Relaxed structures: amorphous Zr57Mg29La14 oxynitride with 50% N

A learned potential made each cell by melting and quenching, and DFT then relaxed it at 0 K.

A cell of the glass, with its volume free (La6Mg13N28O28Zr24), relaxed in r2SCAN+rVV10:
99
Lattice="10.9902 0 0 0 10.9902 0 0 0 10.9902" pbc="T T T"
O 10.172 2.493 0.155
O 0.523 10.528 0.158
La 7.88 3.512 0.346
Mg 9.914 6.527 0.305
Zr 5.368 0.117 0.373
La 9.379 0.235 0.509
O 0.603 5.076 0.585
Zr 1.276 8.719 0.614
N 5.805 7.01 0.7
N 3.387 10.081 0.658
N 2.174 2.17 1.018
Mg 3.974 3.231 1.128
O 2.633 7.237 1.143
N 6.482 9.696 1.379
Zr 0.503 2.982 1.657
Zr 4.409 8.275 1.71
O 5.887 3.945 1.825
O 8.507 5.903 1.827
O 10.944 7.714 1.823
O 5.028 1.199 2.135
Mg 1.058 6.122 2.267
Zr 6.329 5.803 2.402
O 8.662 3.128 2.528
La 8.685 8.493 2.683
La 2.871 0.518 2.848
O 9.171 10.938 2.852
O 0.275 4.456 3.176
N 4.802 6.876 3.199
Mg 6.125 10.654 3.205
N 0.326 1.622 3.261
Mg 5.481 2.752 3.402
O 3.571 3.555 3.384
O 4.437 9.561 3.413
Zr 9.143 4.886 3.719
O 1.843 6.739 3.882
Zr 8.656 1.683 3.976
Mg 3.355 5.503 4.015
N 6.735 1.312 4.315
N 7.275 5.607 4.343
O 7.041 9.201 4.273
Zr 10.882 10.858 4.459
N 9.868 8.908 4.631
N 1.614 9.778 4.723
Zr 0.498 3.105 4.86
Zr 5.078 8.164 4.885
O 3.915 0.985 5.047
Zr 0.724 7.866 5.012
N 9.433 3.319 5.129
O 10.11 6.184 5.071
Mg 3.463 2.947 5.335
O 5.401 3.371 5.459
N 4.304 6.27 5.707
N 9.289 0.39 5.85
N 1.037 1.298 5.913
N 1.959 4.216 5.949
Mg 8.348 6.722 5.943
Zr 8.325 9.451 5.995
Zr 5.729 1.231 6.053
Zr 6.012 5.226 6.073
N 6.564 7.729 6.346
Zr 2.51 10.898 6.415
O 3.97 9.204 6.545
O 1.442 7.184 6.834
O 6.576 10.492 6.921
Mg 8.548 3.13 7.018
O 7.994 5.074 7.09
Zr 2.992 5.722 7.156
La 10.645 5.606 7.417
N 9.375 7.998 7.381
Zr 10.583 0.813 7.476
Mg 1.688 2.986 7.583
N 3.555 1.795 7.668
N 6.718 2.159 7.745
O 4.731 4.748 7.894
Zr 5.46 8.553 7.936
N 10.487 2.802 7.972
N 1.221 10.325 8.035
Mg 2.098 8.411 8.293
Zr 7.296 0.389 8.743
Zr 4.996 2.875 8.71
N 1.518 4.75 8.737
Mg 7.8 5.694 8.892
N 3.607 7.098 8.898
N 9.242 10.816 8.871
Zr 10.125 8.911 9.028
N 6.553 7.228 9.07
N 5.955 9.968 9.535
Mg 10.815 3.803 9.791
O 6.481 4.407 9.776
O 9.394 5.205 9.838
Zr 5.132 5.996 9.926
N 0.821 7.723 9.884
La 2.338 0.77 10.125
Zr 2.078 5.901 10.29
O 4.569 1.932 10.453
O 7.311 1.217 10.695
Zr 7.016 8.466 10.688
N 9.063 8.505 10.841
O 3.705 4.791 10.871

A cell of the glass, with its volume free (La6Mg12N28O29Zr25), relaxed in r2SCAN+rVV10:
100
Lattice="11.2397 0 0 0 11.2397 0 0 0 11.2397" pbc="T T T"
O 11.162 2.694 0.071
N 6.54 6.681 0.134
Mg 6.476 1.646 0.43
O 3.834 9.662 0.482
O 1.76 0.639 0.576
O 3.801 3.899 0.659
Zr 4.85 7.872 0.816
O 6.336 3.579 0.988
N 0.895 5.612 0.983
Zr 8.453 6.787 0.963
La 0.489 8.06 1.148
N 9.158 4.795 1.349
Zr 8.654 10.191 1.436
Mg 0.083 1.263 1.466
O 4.889 1.111 1.622
Zr 2.86 5.582 1.565
O 7.563 0.659 1.725
Zr 3.045 10.919 1.928
N 9.531 8.259 2.123
Zr 10.943 4.516 2.382
Zr 4.275 2.95 2.485
N 3.993 7.146 2.509
O 10.193 11.198 2.487
O 6.931 9.475 2.604
N 1.565 9.636 2.554
Zr 7.417 4.354 2.687
N 0.101 2.604 3.088
N 7.499 6.38 3.128
Zr 6.024 11.235 3.071
N 2.769 4.311 3.215
O 2.968 1.603 3.45
N 4.22 10.366 3.604
N 5.61 3.749 3.729
Mg 3.095 8.635 3.709
Mg 9.693 1.575 3.771
Mg 6.425 8.087 3.956
Zr 0.085 10.093 4.025
N 10.554 5.553 4.112
Zr 9.199 7.236 4.053
N 8.337 3.213 4.157
Zr 1.638 3.001 4.426
O 10.834 8.317 4.8
N 6.443 0.812 4.887
La 4.073 5.751 4.882
N 2.317 7.542 5.197
O 8.009 8.599 5.195
N 10.238 0.238 5.273
Zr 3.435 0.314 5.308
N 1.673 10.55 5.317
Zr 6.519 2.846 5.378
O 5.217 7.833 5.465
Zr 9.455 4.198 5.64
Zr 0.683 6.543 5.612
O 1.858 4.764 5.859
O 11.037 3.069 6.139
La 8.178 10.847 6.126
N 2.283 1.943 6.181
O 5.462 4.601 6.362
N 9.086 6.029 6.534
Zr 0.518 0.596 6.727
Zr 2.082 8.957 6.803
O 7.914 3.469 6.855
Mg 8.244 7.799 6.953
N 3.983 10.503 7.029
Zr 5.182 8.578 7.347
O 5.713 2.084 7.365
Mg 7.029 5.285 7.427
Zr 1.329 3.478 7.54
N 0.592 7.348 7.508
Mg 4.674 3.693 7.865
N 0.839 10.24 7.942
O 6.682 7.165 8.006
N 6.511 10.066 8.138
O 9.11 0.565 8.201
Mg 10.245 6.173 8.235
Zr 5.164 0.442 8.317
N 3.426 8.182 8.295
O 8.986 8.889 8.44
Mg 7.384 2.668 8.649
N 0.777 1.823 8.672
O 2.974 4.069 8.678
Mg 10.93 8.818 8.723
O 0.286 4.791 8.935
O 6.108 4.301 9.103
La 2.136 6.49 9.305
Zr 8.029 10.54 9.466
O 3.813 1.022 9.687
Zr 10.207 1.594 9.695
N 9.03 3.211 9.652
Mg 7.676 7.603 9.658
O 6.779 1.023 9.827
La 2.373 10.356 9.771
N 9.375 6.505 10.271
O 0.94 8.502 10.267
La 2.252 2.596 10.563
Zr 10.114 4.556 10.619
Zr 5.522 4.986 10.891
O 9.593 11.21 10.939
O 7.802 9.18 11.032
N 3.868 6.404 11.062

A cell of the glass, with its volume free (La6Mg12N28O27Zr24), relaxed in r2SCAN+rVV10:
97
Lattice="11.0153 0 0 0 11.0153 0 0 0 11.0153" pbc="T T T"
Zr 3.049 2.856 0.143
O 5.004 6.589 0.108
N 10.36 5.241 0.248
Zr 1.062 6.552 0.235
La 3.606 9.656 0.24
N 7.243 2.035 0.452
O 0.082 8.399 0.673
O 6.068 10.224 0.941
O 3.567 1.014 1.048
O 1.127 10.829 1.344
Mg 8.984 1.149 1.357
O 4.337 3.93 1.39
Mg 10.766 3.452 1.686
Zr 8.853 6.094 1.706
N 1.701 2.901 1.834
O 6.942 5.414 2.01
O 1.727 6.139 2.059
Zr 5.306 6.737 2.158
La 5.658 1.506 2.279
O 3.943 8.437 2.375
Zr 7.307 9.617 2.429
Zr 10.869 9.368 2.451
N 9.142 10.442 2.623
Zr 2.121 0.976 2.711
O 9.829 2.135 2.901
O 10.02 4.787 2.95
N 9.506 7.563 2.865
Zr 2.851 4.266 3.046
N 6.446 7.979 3.349
Mg 2.699 7.305 3.382
O 7.181 2.722 3.565
N 4.281 5.844 3.726
N 6.326 10.715 3.814
N 3.795 2.645 3.927
N 0.973 8.263 3.86
O 0.649 0.005 4.001
Zr 0.119 6.335 3.955
N 3.334 10.842 4.121
Mg 9.787 0.539 4.187
Zr 8.927 3.465 4.186
Zr 4.834 9.274 4.203
La 5.896 4.265 4.615
N 1.815 5.241 4.651
O 8.027 5.37 4.673
La 8.155 7.712 5.054
Zr 1.66 9.604 5.25
N 3.353 8.185 5.486
Zr 3.699 1.428 5.608
O 10.211 3.068 5.724
Mg 6.867 0.068 5.794
N 10.232 6.317 5.786
Mg 0.974 3.896 6.023
Zr 3.477 6.097 5.997
N 8.926 10.984 5.967
N 7.631 3.358 6.263
N 5.946 9.2 6.42
O 5.515 1.445 6.542
N 2.317 2.475 6.736
O 4.676 4.408 6.739
Zr 8.775 4.998 6.829
O 2.89 10.732 6.831
Mg 9.216 1.803 7.019
N 0.614 8.914 7.008
N 7.794 6.735 7.345
Zr 4.101 9.154 7.334
N 2.124 5.571 7.399
Zr 0.355 6.713 7.427
Zr 9.801 10.015 7.507
Zr 6.297 3.023 7.751
O 4.526 7.185 7.949
Mg 1.725 0.895 7.97
Zr 3.046 3.749 8.191
N 10.361 4.818 8.224
Zr 6.639 8.088 8.165
N 10.643 0.63 8.356
O 7.734 1.681 8.456
N 8.131 9.386 8.847
O 7.658 4.336 9.072
Mg 1.192 8.891 9.084
N 10.56 7.606 9.225
O 4.959 9.606 9.2
N 4.673 3.18 9.388
N 1.714 2.328 9.595
Mg 9.1 5.91 9.554
O 1.919 10.563 9.65
Mg 3.668 6.482 9.652
Zr 0.33 3.957 9.815
La 6.747 0.146 9.901
Mg 8.498 2.685 9.978
N 2.138 4.955 10.2
O 2.415 7.851 10.198
Zr 0.339 0.68 10.354
Zr 9.357 8.688 10.435
O 9.565 10.751 10.921
O 10.229 2.434 10.958
La 6.154 4.378 10.967
O 8.194 7.087 10.958

A cell of the glass, with its volume free (La6Mg13N28O28Zr24), relaxed in r2SCAN+rVV10:
99
Lattice="11.0912 0 0 0 11.0912 0 0 0 11.0912" pbc="T T T"
O 6.018 1.342 0.034
La 9.891 8.626 0.077
N 0.973 4.421 0.329
Zr 2.255 8.584 0.324
N 5.821 9.571 0.314
O 3.038 6.598 0.416
O 9.166 6.032 0.558
Zr 7.193 5.377 0.777
O 3.304 11.07 0.819
Zr 3.163 4.557 1.103
La 1.359 1.048 1.17
O 0.736 9.665 1.244
O 7.705 3.347 1.256
Zr 5.26 7.876 1.356
Zr 7.327 10.396 1.553
Mg 5.965 2.377 1.727
Zr 10.826 5.413 1.753
N 4.983 4.228 2.097
N 3.401 8.464 2.215
N 8.868 9.178 2.229
N 6.69 6.766 2.337
O 2.437 2.801 2.391
O 7.431 1.065 2.612
Zr 4.128 10.509 2.626
O 1.642 5.53 2.673
Zr 9.191 2.094 2.865
N 10.436 3.775 2.863
Mg 10.728 9.761 2.894
O 10.613 0.669 2.993
O 4.877 1.317 3.021
N 5.964 9.596 2.968
Mg 2.61 7.035 3.402
Zr 8.247 7.57 3.438
Mg 5.761 5.41 3.512
N 10.039 6.499 3.602
Mg 4.206 3.032 3.66
Zr 1.302 3.705 3.903
O 3.057 10.528 4.306
Mg 6.409 1.22 4.373
O 7.486 5.269 4.353
O 3.097 4.297 4.653
O 0.202 9.196 4.675
N 8.843 2.379 4.831
Zr 9.294 4.561 4.774
O 4.987 6.273 5.125
La 5.405 8.72 5.056
O 1.219 2.122 5.271
O 5.264 2.506 5.388
Zr 0.124 7.067 5.356
N 2.197 7.166 5.396
N 7.657 7.906 5.421
N 0.283 4.805 5.532
Mg 2.075 9.294 5.54
La 10.657 0.313 5.669
O 5.921 10.974 5.729
La 3.439 0.971 6.074
Zr 3.383 5.542 6.279
Zr 6.802 5.892 6.343
O 3.751 9.364 6.639
N 8.539 4.743 6.802
Mg 8.679 2.693 6.936
O 1.435 10.73 6.91
Zr 0.743 3.447 6.98
N 10.334 7.642 7.142
Mg 5.603 2.876 7.285
O 2.739 3.528 7.271
O 5.297 4.743 7.264
Zr 8.458 8.525 7.26
N 8.635 10.623 7.39
Zr 6.495 0.16 7.596
O 10.44 1.938 7.567
N 6.425 7.199 7.897
O 7.348 2.023 8.191
N 4.637 1.249 8.324
N 3.351 6.511 8.272
Zr 4.221 8.461 8.276
Mg 0.504 8.473 8.49
N 0.408 4.646 8.666
N 5.83 9.799 8.753
La 9.281 5.735 8.873
Mg 1.728 10.998 8.87
Zr 9.54 0.343 9.142
Mg 3.271 2.686 9.09
Zr 5.267 5.504 9.296
O 8.638 8.019 9.324
O 11.053 10.171 9.357
Zr 1.937 5.793 9.716
N 3.063 9.524 9.655
Mg 6.764 8.345 9.813
N 1.639 1.668 9.894
N 7.088 4.487 9.853
Zr 0.224 3.119 10.054
N 3.702 4.339 10.199
Zr 4.736 10.961 10.223
N 9.507 2.17 10.309
Zr 7.508 2.578 10.336
N 0.792 7.466 10.282
O 8.521 10.618 10.704
N 5.913 6.744 10.806

A cell of the glass, with its volume free (La6Mg12N28O29Zr25), relaxed in r2SCAN+rVV10:
100
Lattice="11.1683 0 0 0 11.1683 0 0 0 11.1683" pbc="T T T"
O 2.719 7.246 0.144
Zr 7.585 2.457 0.402
N 6.115 6.264 0.47
Mg 4.123 5.871 0.56
N 8.359 8.872 0.89
N 5.547 9.581 0.924
Zr 10.889 10.522 0.94
N 8.988 3.883 0.973
O 11.063 1.505 1.145
Zr 11.032 3.626 1.3
La 3.298 10.066 1.347
Zr 3.894 2.702 1.649
N 5.964 2.96 1.584
Mg 9.858 7.364 1.66
N 7.631 0.684 1.755
O 0.036 5.71 1.834
N 3.11 4.659 1.91
O 0.374 8.407 1.873
Zr 1.818 6.841 2.031
Zr 6.983 10.044 2.315
N 2.683 1.044 2.481
La 7.051 5.196 2.452
N 10.785 10.674 3.036
N 2.856 8.414 3.078
O 9.031 6.383 3.205
Zr 6.381 1.876 3.342
N 0.449 3.488 3.268
Zr 0.645 1.308 3.36
O 5.368 11.124 3.697
N 4.474 2.698 3.848
Zr 10.787 5.297 3.899
Zr 1.021 9.155 3.98
Zr 2.648 4.144 4.077
N 1.484 6.054 4.093
O 7.291 3.463 4.225
O 7.626 9.42 4.178
Zr 3.525 0.949 4.431
O 6.378 6.348 4.438
Mg 8.171 7.553 4.568
O 10.22 8.601 4.638
Zr 9.403 10.64 4.641
O 7.656 0.828 4.886
La 4.422 7.506 4.884
N 1.649 10.991 4.893
N 10.349 1.374 4.971
O 2.095 2.429 5.148
O 9.755 4.283 5.394
Zr 8.757 2.492 5.534
Mg 6.252 10.618 5.504
N 3.662 5.188 5.589
Mg 6.125 4.706 5.671
N 1.477 8.478 5.99
Mg 1.774 6.449 6.121
Mg 0.766 1.43 6.211
O 4.037 0.054 6.344
O 8.56 7.154 6.457
N 5.713 8.819 6.486
Zr 10.605 8.154 6.692
O 9.416 10.104 6.663
O 7.586 3.879 6.836
Zr 2.277 10.2 6.768
N 11.084 6.141 6.881
Zr 9.244 5.293 7.131
O 9.036 1.805 7.498
O 5.655 5.784 7.463
Mg 6.906 7.425 7.51
Zr 3.752 4.768 7.592
N 6.44 0.444 7.769
O 5.055 3.102 7.883
N 1.203 0.46 7.953
O 2.657 6.519 7.999
Zr 5.446 9.743 8.198
Zr 8.375 10.982 8.25
Zr 7.053 2.514 8.345
O 2.331 3.46 8.357
La 3.571 1.417 8.572
N 11.009 8.328 8.738
O 3.352 9.716 8.658
N 9.951 4.356 8.872
La 0.678 5.994 9.212
N 7.912 6.603 9.194
O 5.262 7.838 9.334
N 7.44 9.403 9.259
Mg 0.672 10.133 9.338
La 10.688 2.066 9.397
Mg 3.327 7.79 9.401
Zr 6.006 5.555 9.55
N 8.07 1.337 9.876
O 4.005 5.102 9.896
Zr 9.314 8.363 9.907
N 7.059 3.878 9.972
N 9.958 10.549 10.187
Mg 2.667 3.742 10.307
Zr 8.84 5.12 10.347
O 0.809 3.858 10.708
O 3.556 2.116 10.843
O 10.059 6.72 10.91
Zr 6.504 8.203 11.011
Mg 8.055 10.81 11.023
O 1.44 10.357 11.144

A cell of the glass, with its volume free (La6Mg12N28O27Zr24), relaxed in r2SCAN+rVV10:
97
Lattice="11.0934 0 0 0 11.0934 0 0 0 11.0934" pbc="T T T"
Zr 8.063 7.853 0.061
O 4.317 9.691 0.058
O 6.345 3.629 0.276
N 1.555 0.719 0.379
Zr 8.508 3.099 0.41
O 9.991 10.905 0.378
O 7.426 1.097 0.488
N 10.673 2.975 0.469
Zr 5.786 5.664 0.452
N 0.958 6.05 0.623
N 3.937 6.689 0.64
N 1.191 8.772 0.814
Zr 5.83 10.981 0.975
Mg 4.536 2.735 1.293
O 2.661 3.09 1.552
N 6.81 6.88 1.684
N 9.242 8.291 1.702
Zr 0.871 2.266 1.811
Zr 11.053 7.483 1.958
Zr 1.54 10.36 1.982
O 4.96 4.573 2.213
La 8.822 10.682 2.305
La 2.642 5.207 2.353
La 4.838 8.189 2.482
N 8.462 3.062 2.574
O 5.496 1.902 2.808
N 6.384 10.261 2.819
O 0.269 0.644 3.121
N 3.264 10.148 3.121
Zr 6.517 3.67 3.187
Zr 8.081 7.212 3.287
O 0.685 3.623 3.413
N 10.178 6.366 3.534
N 0.611 8.907 3.646
Zr 9.687 4.265 3.804
Mg 4.798 0.397 3.934
N 3.191 7.015 3.947
N 7.828 5.263 4.136
Zr 2.436 9.014 4.601
N 8.985 9.21 4.587
O 6.447 7.721 4.661
Mg 6.979 9.673 4.704
Mg 10.825 10.601 4.813
O 5.702 4.072 5.045
Zr 10.559 7.788 5.043
O 3.751 1.651 5.364
La 1.13 2.386 5.439
O 9.995 3.384 5.55
O 5.295 10.261 5.685
Zr 2.958 6.21 5.82
O 1.927 10.673 5.843
Zr 6.935 5.738 5.929
O 0.981 6.572 5.921
O 10.696 0.797 6.275
O 3.22 8.238 6.348
Mg 5.218 8.253 6.251
Zr 4.691 3.087 6.413
N 2.678 4.128 6.394
Mg 3.661 0.13 6.556
O 5.013 6.266 6.63
N 10.915 8.78 6.89
O 6.213 1.84 7.024
O 8.211 7.172 6.961
La 8.709 2 7.121
N 7.295 4.628 7.631
Mg 5.947 10.659 7.574
Zr 9.016 8.998 7.712
Zr 0.817 10.443 7.704
Mg 0.568 7.016 7.829
N 7.862 10.714 7.999
O 5.189 8.836 8.131
Mg 3.316 8.29 8.213
O 4.356 0.414 8.41
Zr 2.502 4.347 8.435
Mg 5.468 5.583 8.438
O 1.75 1.012 8.65
N 4.44 3.793 8.567
O 10.482 5.655 8.59
N 2.456 6.414 8.729
Zr 8.435 5.883 8.794
N 10.403 10.849 8.961
N 1.975 9.35 9.249
O 0.874 3.41 9.261
La 5.931 2.239 9.387
N 9.36 8.16 9.55
N 8.891 2.076 9.551
Zr 0.106 1.516 9.944
N 6.564 6.674 9.853
Zr 3.065 0.001 10.024
Mg 5.599 8.617 9.971
Zr 8.49 11.086 9.978
Mg 11.01 9.461 10.407
Zr 10.907 4.834 10.462
Zr 2.293 7.373 10.738
N 8.893 5.076 10.788
N 7.085 9.646 11.001
O 4.535 1.272 11.081
